Relaxed structures from a DFT study of a vacancy of Al paired with O in place of N at the 180° domain wall on (11-20) in wurtzite AlN

They can include metastable forms and reference structures, such as a clean host or a free molecule. Learned potentials proposed many of the starting structures, and made any amorphous part.

The defect with the wall at one place (Al119N119O, charge -2), relaxed in r2SCAN+rVV10:
239
Lattice="9.9454 0 0 0 10.7515 0 -0.0003 2.6871 23.3518" pbc="T T T"
N 2.804 2.969 0.825
Al 4.718 2.98 0.815
N 7.774 2.97 0.824
Al 9.689 2.982 0.818
N 0.318 4.745 0.826
Al 2.231 4.732 0.816
N 5.289 4.745 0.822
Al 7.204 4.734 0.813
N 2.804 8.343 0.824
N 7.776 8.345 0.821
Al 4.718 8.356 0.814
Al 9.691 8.358 0.814
N 0.322 10.119 0.837
Al 2.233 10.107 0.82
N 5.29 10.119 0.826
Al 7.205 10.11 0.813
Al 4.704 0.274 2.341
Al 9.676 0.275 2.345
Al 2.217 2.062 2.34
Al 7.19 2.063 2.34
Al 4.703 5.65 2.339
Al 9.676 5.651 2.341
Al 2.216 7.438 2.34
Al 7.19 7.439 2.338
N 2.814 0.277 2.358
N 7.785 0.277 2.354
N 0.326 2.061 2.356
N 5.299 2.061 2.353
N 2.812 5.652 2.354
N 7.784 5.653 2.353
N 0.325 7.436 2.354
N 5.299 7.436 2.353
N 2.807 2.959 3.903
Al 4.704 2.961 3.896
N 7.779 2.959 3.902
Al 9.677 2.961 3.897
N 0.32 4.753 3.903
Al 2.218 4.751 3.897
N 5.293 4.753 3.901
Al 7.191 4.751 3.896
N 2.807 8.334 3.902
Al 4.705 8.336 3.896
N 7.779 8.334 3.902
Al 9.677 8.337 3.897
N 0.32 10.129 3.906
Al 2.218 10.127 3.898
N 5.293 10.128 3.903
Al 7.191 10.127 3.897
N 0.324 2.06 5.45
N 5.297 2.059 5.449
N 7.783 5.651 5.45
N 0.324 7.435 5.45
N 5.297 7.435 5.45
Al 2.215 2.061 5.454
Al 7.188 2.062 5.454
Al 4.702 5.649 5.454
Al 9.674 5.649 5.454
N 2.811 5.651 5.45
Al 2.215 7.437 5.454
Al 7.188 7.437 5.453
N 2.811 11.027 5.452
Al 4.702 11.024 5.455
N 7.783 11.027 5.451
Al 9.674 11.025 5.456
N 2.8 2.966 6.98
Al 4.715 2.979 6.978
N 7.772 2.967 6.98
Al 9.687 2.979 6.977
N 0.314 4.743 6.98
Al 2.229 4.73 6.979
N 5.286 4.743 6.98
Al 7.201 4.731 6.978
N 2.8 8.342 6.98
N 7.772 8.342 6.98
Al 4.715 8.354 6.979
Al 9.687 8.354 6.978
N 0.314 10.118 6.98
Al 2.229 10.106 6.979
N 5.287 10.118 6.981
Al 7.201 10.106 6.979
Al 2.904 2.041 8.622
Al 7.876 2.042 8.622
N 4.819 2.053 8.606
N 9.791 2.053 8.604
Al 0.417 5.666 8.623
N 2.332 5.653 8.609
Al 5.39 5.666 8.623
N 7.304 5.654 8.608
Al 2.904 7.417 8.622
N 4.819 7.43 8.609
Al 7.876 7.417 8.623
N 9.791 7.43 8.606
Al 0.417 11.041 8.622
N 2.333 11.028 8.609
Al 5.39 11.041 8.623
N 7.305 11.029 8.61
Al 0.43 2.961 10.14
N 2.32 2.961 10.137
Al 5.399 2.959 10.144
N 7.29 2.961 10.138
Al 2.913 4.747 10.149
N 4.804 4.745 10.138
Al 7.887 4.747 10.147
N 9.777 4.745 10.137
Al 0.428 8.332 10.145
N 2.319 8.335 10.139
Al 5.401 8.333 10.148
N 7.291 8.337 10.14
Al 2.915 10.121 10.146
N 4.806 10.12 10.14
Al 7.887 10.123 10.148
N 9.777 10.119 10.136
Al 2.903 2.062 11.709
N 4.803 2.063 11.681
Al 7.888 2.062 11.705
N 9.783 2.064 11.671
Al 0.42 5.637 11.712
N 2.317 5.64 11.689
Al 5.391 5.64 11.71
N 7.29 5.643 11.685
Al 2.908 7.431 11.706
N 4.806 7.433 11.687
Al 7.88 7.434 11.707
N 9.778 7.431 11.681
Al 0.423 11.024 11.699
N 2.321 11.021 11.683
Al 5.394 11.023 11.707
N 7.293 11.021 11.69
N 2.293 2.944 13.245
Al 5.402 2.954 13.25
N 7.299 2.959 13.237
N 4.792 4.74 13.238
N 9.77 4.736 13.242
Al 0.423 8.335 13.244
N 2.321 8.338 13.233
N 7.287 8.333 13.24
N 4.801 10.12 13.237
N 9.78 10.12 13.226
Al 0.409 2.957 13.255
Al 2.891 4.741 13.27
Al 7.874 4.753 13.264
Al 5.391 8.33 13.255
Al 2.901 10.13 13.255
Al 7.886 10.121 13.256
O 9.655 1.917 14.549
N 4.83 2.033 14.751
Al 2.916 2.072 14.829
Al 7.849 2.069 14.826
Al 0.404 5.633 14.842
Al 5.382 5.646 14.811
N 7.262 5.648 14.777
N 2.312 5.657 14.785
Al 2.893 7.433 14.806
N 4.792 7.446 14.791
Al 7.888 7.419 14.808
N 9.778 7.465 14.767
Al 0.405 11.016 14.806
N 2.291 11.028 14.786
Al 5.4 11.015 14.802
N 7.297 11.011 14.797
N 2.567 2.949 16.337
N 7.242 2.952 16.345
N 9.701 4.923 16.34
N 2.307 8.337 16.347
N 7.285 8.323 16.349
N 4.789 10.124 16.342
N 9.767 10.13 16.341
Al 5.288 2.959 16.36
Al 2.864 4.718 16.353
Al 7.91 4.734 16.356
N 4.801 4.792 16.351
Al 0.404 8.325 16.354
Al 5.385 8.332 16.354
Al 2.886 10.135 16.356
Al 7.873 10.12 16.364
Al 2.864 2.075 17.877
Al 7.911 2.066 17.894
Al 0.397 5.615 17.865
Al 5.382 5.648 17.9
N 7.263 5.648 17.921
N 2.308 5.654 17.91
Al 2.89 7.431 17.901
N 4.791 7.448 17.907
Al 7.887 7.419 17.903
N 9.778 7.458 17.925
N 2.312 11.005 17.91
Al 5.382 11.023 17.907
N 7.263 11 17.899
Al 0.403 11.054 17.912
N 4.802 12.79 17.943
N 9.702 12.711 18.061
Al 0.401 2.943 19.407
Al 5.385 2.956 19.45
Al 2.889 4.743 19.438
Al 7.879 4.744 19.442
Al 5.393 8.335 19.448
Al 2.898 10.125 19.447
Al 7.892 10.13 19.436
N 2.311 2.959 19.471
N 7.265 2.97 19.471
N 4.788 4.753 19.464
N 9.771 4.755 19.471
Al 0.423 8.326 19.459
N 2.322 8.328 19.469
N 7.287 8.332 19.461
N 4.796 10.119 19.469
N 9.782 10.091 19.482
Al 0.424 5.638 20.999
N 2.316 5.65 21.017
Al 5.398 5.644 20.998
N 7.286 5.653 21.018
Al 2.913 7.431 21.004
N 4.804 7.432 21.015
Al 7.887 7.435 21
N 9.776 7.424 21.026
Al 0.417 11.036 20.992
N 2.313 11.026 21.014
Al 5.4 11.029 20.998
N 7.291 11.03 21.007
Al 2.902 12.816 20.998
N 4.794 12.808 21.023
Al 7.899 12.82 20.987
N 9.78 12.818 21.051
Al 0.42 2.981 22.536
Al 5.389 2.978 22.524
N 7.301 2.968 22.544
Al 2.903 4.729 22.525
N 4.818 4.743 22.546
Al 7.878 4.729 22.523
N 2.334 8.343 22.546
N 7.305 8.347 22.543
Al 0.417 8.356 22.525
Al 5.391 8.356 22.523
Al 2.901 10.109 22.522
N 4.819 10.119 22.543
Al 7.88 10.111 22.518
N 9.794 10.118 22.547
N 2.337 2.968 22.555
N 9.793 4.744 22.554

The defect with the wall at one place (Al119N119O, charge -2), relaxed in r2SCAN+rVV10:
239
Lattice="9.9454 0 0 0 10.7515 0 -0.0003 2.6871 23.3518" pbc="T T T"
N 2.795 2.967 0.815
Al 4.71 2.978 0.829
N 7.767 2.966 0.814
Al 9.683 2.979 0.827
N 0.308 4.742 0.809
Al 2.224 4.731 0.827
N 5.281 4.742 0.811
Al 7.196 4.73 0.828
N 2.796 8.343 0.813
N 7.768 8.342 0.814
Al 4.711 8.355 0.828
Al 9.683 8.355 0.828
N 0.309 10.119 0.812
Al 2.224 10.106 0.828
N 5.281 10.119 0.814
Al 7.197 10.106 0.828
N 2.809 0.275 2.345
N 7.781 0.273 2.344
N 0.323 2.057 2.341
N 5.294 2.058 2.345
N 2.81 5.65 2.343
Al 4.701 5.649 2.349
N 7.78 5.651 2.342
Al 9.67 5.651 2.345
N 0.323 7.435 2.342
N 5.296 7.434 2.343
Al 4.699 0.271 2.353
Al 9.672 0.27 2.35
Al 2.213 2.061 2.353
Al 7.185 2.059 2.352
Al 2.214 7.436 2.352
Al 7.187 7.436 2.354
N 2.807 2.959 3.895
Al 4.706 2.961 3.912
N 7.779 2.959 3.889
Al 9.678 2.962 3.904
N 0.317 4.754 3.876
Al 2.212 4.751 3.91
N 5.297 4.752 3.886
Al 7.197 4.752 3.914
N 2.81 8.333 3.89
Al 4.709 8.329 3.915
N 7.783 8.329 3.895
Al 9.68 8.327 3.917
N 0.322 10.12 3.887
Al 2.22 10.123 3.913
N 5.295 10.123 3.892
Al 7.192 10.121 3.912
N 0.32 2.058 5.431
N 5.3 2.058 5.442
N 2.802 5.649 5.442
N 0.331 7.426 5.448
N 5.309 7.43 5.443
N 2.814 11.022 5.445
N 7.78 11.028 5.439
Al 9.677 11.025 5.449
Al 2.215 2.059 5.461
Al 7.199 2.068 5.46
Al 4.699 5.644 5.455
N 7.808 5.634 5.45
Al 9.692 5.647 5.46
Al 2.226 7.443 5.469
Al 7.209 7.43 5.475
Al 4.71 11.02 5.46
O 0.445 4.607 6.754
N 2.803 2.949 7.002
Al 4.7 2.954 7.007
N 7.81 2.966 6.991
Al 9.695 2.954 7.011
N 5.27 4.723 6.957
Al 2.251 4.758 7.031
Al 7.185 4.761 7.034
N 2.839 8.338 6.982
Al 4.718 8.336 7.016
N 7.789 8.346 6.99
Al 9.696 8.324 7.047
Al 2.213 10.109 7.013
N 5.308 10.135 6.996
Al 7.207 10.123 7.011
N 0.322 10.155 6.972
N 0.333 2.068 8.547
N 5.312 2.062 8.547
N 2.859 5.641 8.55
N 7.535 5.638 8.542
N 0.399 7.614 8.545
Al 2.227 2.058 8.57
Al 7.215 2.073 8.561
Al 4.811 5.649 8.565
Al 2.191 7.424 8.562
Al 7.237 7.407 8.559
N 5.299 7.481 8.557
N 2.815 11.013 8.554
Al 4.715 11.022 8.559
N 7.793 11.026 8.552
Al 9.697 11.015 8.559
N 2.838 2.938 10.104
N 7.788 2.943 10.116
Al 4.718 2.961 10.112
Al 9.698 2.992 10.118
N 5.299 4.728 10.148
Al 2.19 4.755 10.1
Al 7.237 4.764 10.082
N 2.837 8.337 10.127
Al 4.718 8.337 10.106
N 7.792 8.343 10.116
Al 9.704 8.304 10.07
N 0.322 10.148 10.131
Al 2.213 10.109 10.108
N 5.309 10.137 10.113
Al 7.21 10.121 10.107
N 0.399 4.648 10.268
Al 2.208 2.067 11.642
Al 9.699 5.633 11.613
Al 2.222 7.433 11.648
Al 7.211 7.432 11.644
N 0.318 2.028 11.687
N 5.304 2.057 11.675
Al 7.202 2.063 11.653
Al 4.715 5.645 11.655
N 7.789 5.649 11.677
N 2.835 5.659 11.677
N 0.33 7.445 11.677
N 5.312 7.442 11.67
N 2.813 11.021 11.667
Al 4.708 11.024 11.653
N 7.778 11.017 11.675
Al 9.677 11.015 11.665
N 2.809 2.967 13.213
Al 4.7 2.966 13.204
N 7.787 2.964 13.22
Al 9.683 2.973 13.198
N 5.306 4.745 13.229
Al 2.201 4.758 13.193
Al 7.199 4.754 13.204
N 2.814 8.342 13.224
Al 4.702 8.333 13.204
N 7.785 8.338 13.223
Al 9.677 8.328 13.205
N 0.324 10.114 13.232
Al 2.213 10.124 13.206
N 5.296 10.121 13.22
Al 7.187 10.12 13.21
N 0.32 4.756 13.257
Al 2.22 2.049 14.724
Al 7.199 2.046 14.728
N 5.282 2.056 14.749
Al 4.711 5.667 14.73
Al 9.68 5.67 14.742
Al 2.222 7.418 14.729
Al 7.197 7.418 14.73
N 2.795 11.036 14.749
Al 4.709 11.045 14.728
Al 9.683 11.044 14.731
N 0.306 2.056 14.753
N 2.799 5.657 14.75
N 7.763 5.657 14.761
N 0.307 7.433 14.76
N 5.282 7.432 14.752
N 7.766 11.032 14.752
Al 0.409 2.982 16.372
N 2.325 2.97 16.379
Al 5.383 2.98 16.372
N 7.296 2.967 16.382
Al 2.896 4.734 16.37
N 4.811 4.743 16.384
Al 7.867 4.732 16.378
N 9.778 4.743 16.394
N 2.326 8.346 16.382
N 7.296 8.345 16.383
Al 0.411 8.358 16.375
Al 5.382 8.356 16.372
Al 2.896 10.11 16.371
N 4.811 10.12 16.379
Al 7.87 10.108 16.374
N 9.783 10.121 16.384
Al 2.91 2.064 17.895
N 4.801 2.06 17.91
Al 7.884 2.062 17.897
N 9.775 2.061 17.912
Al 5.396 5.65 17.899
Al 0.424 5.65 17.902
N 2.315 5.652 17.912
N 7.286 5.652 17.916
Al 2.91 7.438 17.897
N 4.801 7.436 17.911
Al 7.883 7.438 17.898
N 9.774 7.437 17.913
Al 0.424 11.027 17.898
N 2.316 11.028 17.91
Al 5.397 11.026 17.897
N 7.288 11.027 17.912
Al 0.423 2.961 19.454
N 2.321 2.958 19.459
Al 5.395 2.96 19.453
N 7.293 2.958 19.46
Al 2.909 4.751 19.454
N 4.806 4.752 19.461
Al 7.882 4.751 19.456
N 9.78 4.753 19.464
Al 0.423 8.337 19.455
N 2.321 8.335 19.46
Al 5.396 8.336 19.454
N 7.293 8.334 19.46
Al 2.909 10.127 19.453
N 4.807 10.129 19.459
Al 7.882 10.126 19.454
N 9.78 10.129 19.46
Al 0.426 5.649 21.013
Al 5.398 5.649 21.012
N 2.317 5.651 21.008
N 7.289 5.651 21.009
Al 2.912 7.437 21.011
N 4.803 7.435 21.006
Al 7.884 7.437 21.012
N 9.775 7.436 21.007
Al 0.426 11.025 21.012
N 2.317 11.027 21.007
Al 5.398 11.025 21.011
N 7.289 11.026 21.008
Al 2.912 12.813 21.011
N 4.803 12.811 21.007
Al 7.885 12.813 21.011
N 9.776 12.811 21.007
Al 0.413 2.979 22.535
N 2.328 2.966 22.537
Al 5.385 2.978 22.536
N 7.299 2.966 22.538
Al 2.899 4.731 22.536
N 4.813 4.742 22.538
Al 7.871 4.73 22.536
N 9.786 4.742 22.538
N 2.328 8.343 22.537
N 7.3 8.342 22.537
Al 0.413 8.355 22.534
Al 5.385 8.355 22.535
Al 2.899 10.107 22.535
N 4.814 10.119 22.537
Al 7.871 10.106 22.536
N 9.786 10.119 22.537

The defect with the wall at one place (Al119N119O, charge -2), relaxed in r2SCAN+rVV10:
239
Lattice="9.9454 0 0 0 10.7515 0 -0.0003 2.6871 23.3518" pbc="T T T"
N 2.8 2.966 0.817
Al 4.715 2.979 0.822
N 7.772 2.967 0.816
Al 9.687 2.98 0.822
N 0.313 4.743 0.817
Al 2.228 4.73 0.822
N 5.286 4.743 0.816
Al 7.201 4.731 0.821
N 2.8 8.342 0.818
N 7.771 8.342 0.818
Al 4.715 8.355 0.823
Al 9.686 8.355 0.824
N 0.313 10.119 0.816
Al 2.228 10.106 0.822
N 5.285 10.119 0.816
Al 7.2 10.107 0.821
N 2.81 0.274 2.347
Al 4.701 0.272 2.345
N 7.782 0.274 2.346
Al 9.673 0.273 2.345
N 0.323 2.059 2.346
Al 2.214 2.061 2.346
N 5.296 2.059 2.347
Al 7.187 2.061 2.346
N 2.81 5.65 2.347
Al 4.701 5.648 2.346
Al 9.673 5.648 2.346
N 7.782 5.65 2.347
N 0.323 7.434 2.347
Al 2.215 7.436 2.347
N 5.296 7.434 2.348
Al 7.187 7.436 2.347
N 2.805 2.956 3.895
Al 4.703 2.958 3.905
N 7.777 2.957 3.894
Al 9.675 2.959 3.904
Al 2.216 4.748 3.903
Al 7.19 4.749 3.904
N 0.319 4.751 3.893
N 5.292 4.751 3.895
N 2.806 8.332 3.895
Al 4.703 8.334 3.905
N 7.778 8.332 3.896
Al 9.676 8.334 3.904
N 0.32 10.126 3.891
Al 2.217 10.124 3.904
N 5.292 10.126 3.892
Al 7.189 10.125 3.902
N 0.324 2.057 5.441
N 5.296 2.058 5.445
N 2.812 5.648 5.443
N 7.782 5.648 5.446
N 0.325 7.432 5.442
N 5.297 7.432 5.445
N 2.812 11.024 5.444
N 7.784 11.026 5.44
Al 2.214 2.058 5.46
Al 7.188 2.061 5.461
Al 4.702 5.645 5.462
Al 9.674 5.645 5.46
Al 2.216 7.435 5.46
Al 7.188 7.435 5.462
Al 4.703 11.023 5.458
Al 9.674 11.024 5.454
N 2.796 2.959 6.976
Al 4.708 2.969 6.99
N 7.776 2.966 6.973
Al 9.69 2.969 6.989
N 0.319 4.733 6.968
Al 2.232 4.724 6.983
N 5.284 4.734 6.975
Al 7.2 4.726 6.988
N 2.803 8.345 6.972
N 7.775 8.341 6.975
Al 4.717 8.356 6.986
Al 9.689 8.357 6.981
N 0.314 10.119 6.962
Al 2.223 10.107 6.985
N 5.295 10.117 6.966
Al 7.21 10.107 6.984
Al 2.886 2.033 8.64
N 4.802 2.043 8.607
Al 7.872 2.046 8.634
N 9.783 2.042 8.609
Al 0.422 5.666 8.614
N 2.337 5.658 8.597
Al 5.385 5.662 8.626
N 7.298 5.654 8.606
Al 2.897 7.423 8.625
N 4.814 7.424 8.602
Al 7.884 7.411 8.626
N 9.796 7.421 8.59
Al 0.407 11.041 8.627
N 2.304 11.018 8.613
Al 5.399 11.039 8.621
N 7.311 11.033 8.601
O 9.651 9.971 9.878
N 2.311 2.973 10.13
N 7.262 2.965 10.121
Al 2.901 4.744 10.145
Al 7.894 4.73 10.147
N 4.792 4.753 10.137
N 9.778 4.773 10.112
Al 0.414 8.328 10.144
N 2.292 8.345 10.13
Al 5.408 8.329 10.141
N 7.297 8.326 10.141
N 4.83 10.092 10.095
Al 0.41 2.948 10.183
Al 5.389 2.961 10.152
Al 2.925 10.134 10.169
Al 7.854 10.13 10.164
Al 2.866 2.03 11.699
Al 7.912 2.046 11.702
N 4.804 2.105 11.694
N 9.703 2.237 11.682
Al 0.406 5.638 11.699
N 2.309 5.649 11.689
Al 5.387 5.644 11.699
N 7.287 5.635 11.691
Al 2.889 7.447 11.701
N 4.791 7.436 11.684
Al 7.875 7.432 11.709
N 9.769 7.444 11.683
N 2.571 11.012 11.678
Al 5.289 11.023 11.705
N 7.244 11.014 11.686
Al 0.396 2.927 13.207
Al 5.382 2.96 13.243
Al 2.89 4.744 13.244
Al 7.888 4.731 13.245
Al 5.382 8.335 13.249
N 7.263 8.312 13.242
Al 2.863 10.139 13.219
Al 7.91 10.13 13.236
N 2.308 2.966 13.254
N 7.264 2.96 13.265
N 4.791 4.76 13.251
N 9.778 4.771 13.269
N 2.312 8.318 13.253
Al 0.402 8.367 13.254
N 4.802 10.102 13.287
N 9.701 10.023 13.403
Al 2.887 2.055 14.784
N 4.785 2.064 14.807
Al 7.876 2.056 14.788
N 9.768 2.067 14.813
Al 0.421 5.638 14.804
N 2.32 5.641 14.812
Al 5.39 5.647 14.794
N 7.284 5.644 14.804
Al 2.895 7.438 14.792
N 4.794 7.43 14.812
Al 7.89 7.442 14.782
N 9.779 7.403 14.824
Al 0.399 11.006 14.752
N 2.309 11.024 14.813
Al 5.383 11.019 14.795
N 7.263 11.034 14.814
Al 0.416 2.948 16.34
Al 5.39 2.953 16.339
Al 2.906 4.745 16.344
Al 7.88 4.748 16.34
Al 0.41 8.346 16.332
Al 5.392 8.339 16.339
Al 2.894 10.131 16.338
Al 7.892 10.134 16.327
N 2.315 2.958 16.363
N 7.286 2.96 16.363
N 4.803 4.747 16.36
N 9.776 4.74 16.371
N 2.313 8.335 16.36
N 7.29 8.337 16.352
N 4.794 10.124 16.369
N 9.781 10.135 16.395
Al 2.907 2.062 17.895
N 4.805 2.062 17.912
Al 7.881 2.061 17.894
N 9.778 2.065 17.92
Al 0.421 5.648 17.896
N 2.321 5.647 17.911
Al 5.395 5.647 17.894
N 7.293 5.649 17.909
Al 2.906 7.441 17.892
N 4.806 7.438 17.909
Al 7.883 7.443 17.889
N 9.779 7.439 17.913
Al 0.423 11.025 17.906
N 2.322 11.025 17.919
Al 5.395 11.02 17.895
N 7.29 11.022 17.911
Al 0.425 2.961 19.448
Al 5.398 2.959 19.446
Al 2.911 4.751 19.447
Al 7.884 4.751 19.445
Al 0.424 8.337 19.445
Al 5.398 8.335 19.445
Al 2.912 10.127 19.449
Al 7.885 10.128 19.444
N 2.323 2.96 19.464
N 7.295 2.96 19.463
N 4.809 4.752 19.462
N 9.782 4.753 19.465
N 2.323 8.334 19.463
N 7.295 8.334 19.46
N 4.809 10.126 19.466
N 9.782 10.128 19.475
Al 5.402 5.649 21.005
Al 0.429 5.65 21.006
N 2.32 5.651 21.011
N 7.293 5.651 21.009
Al 2.915 7.437 21.005
N 4.807 7.435 21.009
Al 7.889 7.437 21.003
N 9.779 7.436 21.011
Al 0.43 11.026 21.011
N 2.321 11.027 21.014
Al 5.403 11.024 21.006
N 7.293 11.027 21.011
Al 2.916 12.812 21.006
N 4.807 12.811 21.01
Al 7.889 12.812 21.005
N 9.779 12.812 21.013
Al 0.417 2.98 22.531
N 2.333 2.967 22.541
Al 5.389 2.979 22.529
N 7.305 2.967 22.54
Al 2.903 4.731 22.53
N 4.819 4.743 22.54
Al 7.876 4.731 22.529
N 9.791 4.744 22.541
N 2.332 8.342 22.541
N 7.305 8.342 22.54
Al 0.417 8.355 22.53
Al 5.39 8.354 22.529
Al 2.904 10.106 22.531
N 4.819 10.119 22.542
Al 7.876 10.106 22.53
N 9.791 10.119 22.545

The defect with the wall at one place (Al119N119O, charge -2), relaxed in r2SCAN+rVV10:
239
Lattice="9.9454 0 0 0 10.7515 0 -0.0003 2.6871 23.3518" pbc="T T T"
N 2.797 2.966 0.817
Al 4.712 2.98 0.821
N 7.77 2.967 0.816
Al 9.684 2.98 0.822
N 0.311 4.744 0.817
Al 2.226 4.73 0.822
N 5.284 4.744 0.816
Al 7.199 4.731 0.821
N 2.798 8.342 0.818
N 7.769 8.343 0.818
Al 4.713 8.355 0.822
Al 9.684 8.356 0.824
N 0.311 10.12 0.817
Al 2.226 10.106 0.821
N 5.283 10.12 0.815
Al 7.198 10.107 0.821
N 2.807 0.275 2.346
Al 4.698 0.274 2.344
N 7.779 0.275 2.347
Al 9.67 0.274 2.344
N 0.32 2.06 2.347
Al 2.211 2.061 2.345
N 5.293 2.06 2.346
Al 7.184 2.061 2.345
Al 4.698 5.649 2.345
Al 9.67 5.649 2.345
N 2.807 5.65 2.347
N 7.779 5.651 2.347
N 0.32 7.435 2.348
Al 2.212 7.436 2.346
N 5.293 7.435 2.348
Al 7.184 7.437 2.346
N 2.801 2.958 3.894
Al 4.699 2.959 3.904
N 7.774 2.959 3.894
Al 9.672 2.959 3.905
N 0.315 4.751 3.893
Al 2.214 4.75 3.905
N 5.288 4.751 3.894
Al 7.186 4.751 3.905
N 2.802 8.334 3.895
Al 4.701 8.335 3.905
N 7.775 8.334 3.896
Al 9.673 8.334 3.906
N 0.316 10.126 3.891
Al 2.214 10.126 3.903
N 5.288 10.127 3.891
Al 7.186 10.127 3.906
N 0.314 2.063 5.444
N 5.288 2.064 5.444
N 2.802 5.645 5.446
N 7.774 5.646 5.447
N 0.316 7.438 5.446
N 5.29 7.438 5.446
N 2.802 11.022 5.441
N 7.775 11.023 5.446
Al 9.674 11.024 5.449
Al 2.212 2.063 5.457
Al 7.186 2.064 5.457
Al 4.7 5.646 5.456
Al 9.673 5.644 5.455
Al 2.214 7.437 5.456
Al 7.187 7.439 5.458
Al 4.7 11.023 5.451
N 2.802 2.96 6.995
Al 4.69 2.959 7.015
N 7.779 2.961 6.994
Al 9.672 2.955 7.022
N 0.322 4.742 6.989
Al 2.211 4.745 7.016
N 5.292 4.744 6.994
Al 7.184 4.746 7.016
N 2.81 8.338 6.992
Al 4.701 8.337 7.015
N 7.782 8.341 6.997
Al 9.672 8.338 7.015
N 0.321 10.123 6.984
Al 2.213 10.125 7.012
N 5.296 10.121 6.982
Al 7.183 10.127 7.018
N 0.312 2.035 8.526
Al 2.223 2.033 8.55
N 5.272 2.053 8.521
Al 7.184 2.053 8.543
N 2.801 5.661 8.522
Al 4.713 5.666 8.537
N 7.774 5.652 8.524
Al 9.69 5.671 8.528
N 0.316 7.429 8.518
Al 2.223 7.422 8.534
N 5.294 7.425 8.522
Al 7.208 7.413 8.539
N 2.799 11.023 8.518
Al 4.712 11.037 8.527
N 7.762 11.043 8.531
Al 9.663 11.042 8.512
O 9.67 9.96 9.935
N 2.334 2.974 10.148
N 7.274 2.973 10.149
N 9.809 4.764 10.131
N 4.859 10.097 10.114
Al 0.408 2.959 10.208
Al 5.376 2.983 10.183
Al 2.889 4.728 10.175
Al 7.897 4.71 10.179
N 4.806 4.753 10.158
Al 0.413 8.349 10.185
Al 5.4 8.349 10.174
N 7.311 8.33 10.162
N 2.31 8.353 10.153
Al 2.919 10.12 10.198
Al 7.843 10.113 10.19
Al 2.872 2.022 11.693
Al 7.92 2.043 11.694
N 4.801 2.095 11.697
N 9.707 2.221 11.686
Al 0.417 5.638 11.698
Al 5.398 5.647 11.694
N 7.291 5.639 11.692
N 2.312 5.654 11.694
Al 2.898 7.446 11.698
N 4.792 7.432 11.687
Al 7.884 7.429 11.705
N 9.771 7.434 11.69
N 2.542 11.012 11.682
Al 5.311 11.026 11.701
N 7.248 11.018 11.691
Al 0.402 2.922 13.207
Al 5.386 2.959 13.244
Al 2.896 4.741 13.246
Al 7.892 4.729 13.247
N 4.797 4.76 13.249
N 7.265 8.31 13.241
Al 2.862 10.137 13.217
Al 7.913 10.126 13.241
N 2.313 2.964 13.252
N 7.267 2.957 13.263
N 9.783 4.766 13.268
N 2.316 8.314 13.254
Al 5.385 8.336 13.252
Al 0.407 8.361 13.261
N 4.802 10.104 13.281
N 9.702 10.016 13.408
Al 2.889 2.054 14.782
N 4.787 2.063 14.806
Al 7.877 2.055 14.786
N 9.77 2.063 14.812
Al 0.424 5.633 14.804
N 2.323 5.639 14.812
Al 5.393 5.645 14.792
N 7.287 5.643 14.803
Al 2.898 7.436 14.793
N 4.797 7.429 14.812
Al 7.892 7.44 14.781
N 9.782 7.397 14.826
Al 0.401 11.003 14.752
N 2.311 11.022 14.813
Al 5.382 11.018 14.793
N 7.263 11.032 14.814
Al 0.418 2.946 16.339
Al 5.392 2.952 16.338
Al 2.908 4.743 16.344
Al 7.881 4.746 16.34
Al 0.411 8.344 16.333
Al 5.394 8.338 16.338
Al 2.895 10.129 16.338
Al 7.893 10.132 16.327
N 2.317 2.956 16.362
N 7.287 2.959 16.362
N 4.806 4.746 16.359
N 9.777 4.738 16.371
N 2.314 8.333 16.36
N 7.292 8.336 16.352
N 4.795 10.122 16.368
N 9.782 10.133 16.395
Al 2.908 2.06 17.894
N 4.806 2.061 17.911
Al 7.881 2.059 17.893
N 9.778 2.063 17.92
Al 0.422 5.646 17.895
N 2.321 5.646 17.91
Al 5.396 5.646 17.893
N 7.293 5.648 17.908
Al 2.906 7.44 17.892
N 4.807 7.437 17.909
Al 7.884 7.441 17.888
N 9.78 7.437 17.913
Al 0.423 11.023 17.906
N 2.322 11.023 17.919
Al 5.395 11.019 17.894
N 7.29 11.021 17.91
Al 0.424 2.96 19.448
Al 5.398 2.958 19.444
Al 2.911 4.75 19.446
Al 7.884 4.75 19.444
Al 0.424 8.336 19.445
Al 5.398 8.334 19.444
Al 2.912 10.126 19.448
Al 7.885 10.127 19.444
N 2.323 2.959 19.463
N 7.295 2.959 19.462
N 4.809 4.751 19.46
N 9.782 4.752 19.465
N 2.323 8.333 19.462
N 7.295 8.333 19.459
N 4.809 10.125 19.465
N 9.782 10.127 19.475
Al 0.428 5.65 21.006
Al 5.401 5.649 21.004
N 2.32 5.65 21.01
N 7.292 5.65 21.008
Al 2.915 7.436 21.005
N 4.806 7.434 21.009
Al 7.888 7.437 21.003
N 9.779 7.435 21.011
Al 0.429 11.025 21.011
N 2.32 11.026 21.013
Al 5.402 11.024 21.006
N 7.292 11.026 21.011
Al 2.915 12.812 21.005
N 4.806 12.81 21.009
Al 7.888 12.812 21.005
N 9.779 12.812 21.013
Al 0.415 2.98 22.53
N 2.331 2.966 22.541
Al 5.388 2.979 22.528
N 7.303 2.966 22.54
Al 2.902 4.73 22.529
N 4.817 4.743 22.539
Al 7.874 4.731 22.528
N 9.79 4.744 22.541
N 2.331 8.341 22.541
N 7.304 8.342 22.539
Al 0.415 8.355 22.529
Al 5.388 8.354 22.528
Al 2.902 10.105 22.531
N 4.817 10.119 22.541
Al 7.875 10.106 22.529
N 9.79 10.119 22.545
